Relaxed point defects in LiZr6Zn7 (R-3)

Each is one defect in a periodic cell, named by the atoms that it adds and removes. Nearby atoms may have rearranged, and its site needn't be the most stable one. Unless it was free, the lattice is the bulk crystal's, which may come from another functional.

One Li vacancy (Li3Zn28Zr24), relaxed in r2SCAN:
55
Lattice="6.1628 -3.5581 -7.6315 0 7.1161 -7.6315 6.1628 3.5581 7.6315" pbc="T T T"
Zn 6.163 3.558 -12.767
Zn 7.013 1.183 -10.375
Zn 3.681 4.009 -10.375
Zn 7.794 5.481 -10.375
Li 6.163 3.558 -9.592
Zn 4.496 1.712 -8.678
Zn 8.595 3.038 -8.678
Zn 5.397 5.925 -8.678
Zr 7.024 0.921 -7.571
Zr 3.448 4.131 -7.571
Zr 8.016 5.623 -7.571
Zn 5.403 -1.424 -6.836
Zn 10.858 5.392 -6.836
Zn 2.227 6.707 -6.836
Zn 6.163 3.558 -6.722
Zr 4.406 1.464 -5.792
Zr 8.855 3.084 -5.792
Zr 5.227 6.127 -5.792
Zr 7.985 -1.409 -5.615
Zr 0.95 4.464 -5.615
Zr 9.553 7.619 -5.615
Zn 7.015 1.213 -4.655
Zn 3.706 3.992 -4.655
Zn 7.768 5.469 -4.655
Zr 5.295 -1.051 -3.928
Zr 10.588 5.111 -3.928
Zr 2.605 6.614 -3.928
Li 6.163 3.558 -3.816
Zr 9.72 0.502 -3.703
Zr 1.737 2.005 -3.703
Zr 7.031 8.167 -3.703
Zn 4.558 1.647 -2.976
Zn 8.62 3.124 -2.976
Zn 5.31 5.903 -2.976
Zr 2.772 -0.503 -2.017
Zr 11.375 2.652 -2.017
Zr 4.341 8.525 -2.017
Zr 7.098 0.99 -1.84
Zr 3.471 4.032 -1.84
Zr 7.919 5.652 -1.84
Zn 6.163 3.558 -0.909
Zn 10.098 0.409 -0.796
Zn 1.468 1.725 -0.796
Zn 6.922 8.541 -0.796
Zr 4.31 1.494 -0.061
Zr 8.877 2.985 -0.061
Zr 5.301 6.195 -0.061
Zn 6.928 1.192 1.046
Zn 3.731 4.079 1.046
Zn 7.83 5.404 1.046
Li 6.163 3.558 1.96
Zn 4.531 1.635 2.744
Zn 8.644 3.107 2.744
Zn 5.313 5.933 2.744
Zn 6.163 3.558 5.136

One Zr vacancy (Li4Zn28Zr23), relaxed in r2SCAN:
55
Lattice="6.1628 -3.5581 -7.6315 0 7.1161 -7.6315 6.1628 3.5581 7.6315" pbc="T T T"
Zn 6.366 3.791 -12.589
Zn 7.912 5.601 -10.795
Zn 6.999 1.02 -10.514
Zn 3.441 4.086 -10.454
Li 6.164 3.602 -9.622
Zn 4.393 1.602 -8.667
Zn 8.797 3.06 -8.577
Zn 5.305 6.057 -8.592
Zr 7.891 5.56 -7.753
Zr 7.029 1.108 -7.724
Zr 3.524 4.103 -7.628
Zn 10.582 5.088 -6.751
Zn 6.146 3.613 -6.691
Zn 5.67 -1.156 -6.559
Zn 2.466 6.983 -6.564
Zr 0.936 4.672 -5.8
Zr 9.76 7.648 -5.753
Zr 4.51 1.466 -5.727
Zr 8.742 3.012 -5.662
Zr 5.193 6.095 -5.694
Zn 7.173 0.639 -4.907
Zn 7.878 5.583 -4.788
Zn 3.6 3.963 -4.708
Zr 10.644 5.22 -3.868
Zr 6.909 8.179 -3.922
Zr 9.808 0.573 -3.813
Li 6.194 3.533 -3.841
Zr 5.209 -1.068 -3.742
Zr 1.722 2.01 -3.742
Zr 2.6 6.556 -3.739
Zn 4.452 1.562 -2.925
Zn 8.846 3.178 -2.848
Zn 5.28 5.981 -2.844
Zr 7.126 1.058 -2.043
Zr 4.393 8.634 -1.964
Zr 3.525 3.971 -1.863
Zr 7.865 5.616 -1.913
Zr 2.574 -0.461 -1.775
Zr 11.493 2.51 -1.768
Zn 6.232 3.547 -1.011
Zn 6.966 8.151 -0.971
Zn 9.751 0.473 -0.906
Zn 1.725 1.978 -0.517
Zr 4.522 1.527 -0.022
Li 6.113 10.607 -0.042
Zr 8.842 3.062 0.068
Zr 5.217 5.973 0.095
Zn 7.099 1.004 0.905
Zn 7.9 5.554 1.039
Zn 3.322 3.802 1.077
Li 6.104 3.539 1.906
Zn 4.069 1.602 2.723
Zn 8.705 3.084 2.895
Zn 5.338 6.174 2.902
Zn 6.184 3.548 4.825

One Zn vacancy (Li4Zn27Zr24), relaxed in r2SCAN:
55
Lattice="6.1628 -3.5581 -7.6315 0 7.1161 -7.6315 6.1628 3.5581 7.6315" pbc="T T T"
Zn 6.152 3.535 -12.291
Zn 3.648 4.005 -10.454
Zn 7.022 1.178 -10.421
Zn 7.801 5.512 -10.446
Li 6.152 3.564 -9.536
Zn 4.502 1.631 -8.665
Zn 8.645 3.073 -8.662
Zn 5.294 5.966 -8.679
Zr 7.022 0.968 -7.603
Zr 3.493 4.048 -7.614
Zr 7.892 5.624 -7.61
Zn 2.546 6.647 -6.751
Zn 6.15 3.545 -6.747
Zn 10.595 5.165 -6.716
Zr 7.783 -1.511 -5.756
Zr 8.763 3.048 -5.75
Zr 9.769 7.706 -5.76
Zr 4.423 1.515 -5.744
Zr 0.873 4.602 -5.733
Zr 5.294 6.08 -5.748
Zn 6.998 1.111 -4.711
Zn 3.612 4.047 -4.709
Zn 7.904 5.546 -4.721
Zr 5.221 -1.002 -3.887
Zr 2.661 6.652 -3.867
Zr 9.654 0.471 -3.795
Zr 1.71 2.092 -3.787
Li 6.171 3.572 -3.823
Zr 10.582 5.023 -3.834
Zr 7.064 8.141 -3.826
Zn 4.438 1.603 -2.922
Zn 8.719 3.064 -2.912
Zn 5.309 6.016 -2.915
Zr 2.614 -0.505 -1.938
Zr 7.027 1.041 -1.904
Zr 3.552 4.066 -1.878
Zr 7.891 5.595 -1.886
Zr 4.408 8.633 -1.904
Zr 11.47 2.505 -1.806
Zn 9.74 0.472 -0.925
Zn 1.757 1.954 -0.909
Zn 6.195 3.557 -0.884
Zn 7.004 8.211 -0.92
Li 12.315 0.006 -0.013
Zr 4.437 1.483 -0.004
Zr 8.907 3.088 -0.013
Zr 5.231 6.096 0.02
Zn 7.067 1.172 0.995
Zn 3.609 3.99 1.025
Zn 7.824 5.487 1.025
Li 6.148 3.556 1.906
Zn 4.459 1.609 2.797
Zn 8.655 3.126 2.782
Zn 5.278 5.967 2.836
Zn 6.149 3.558 4.697
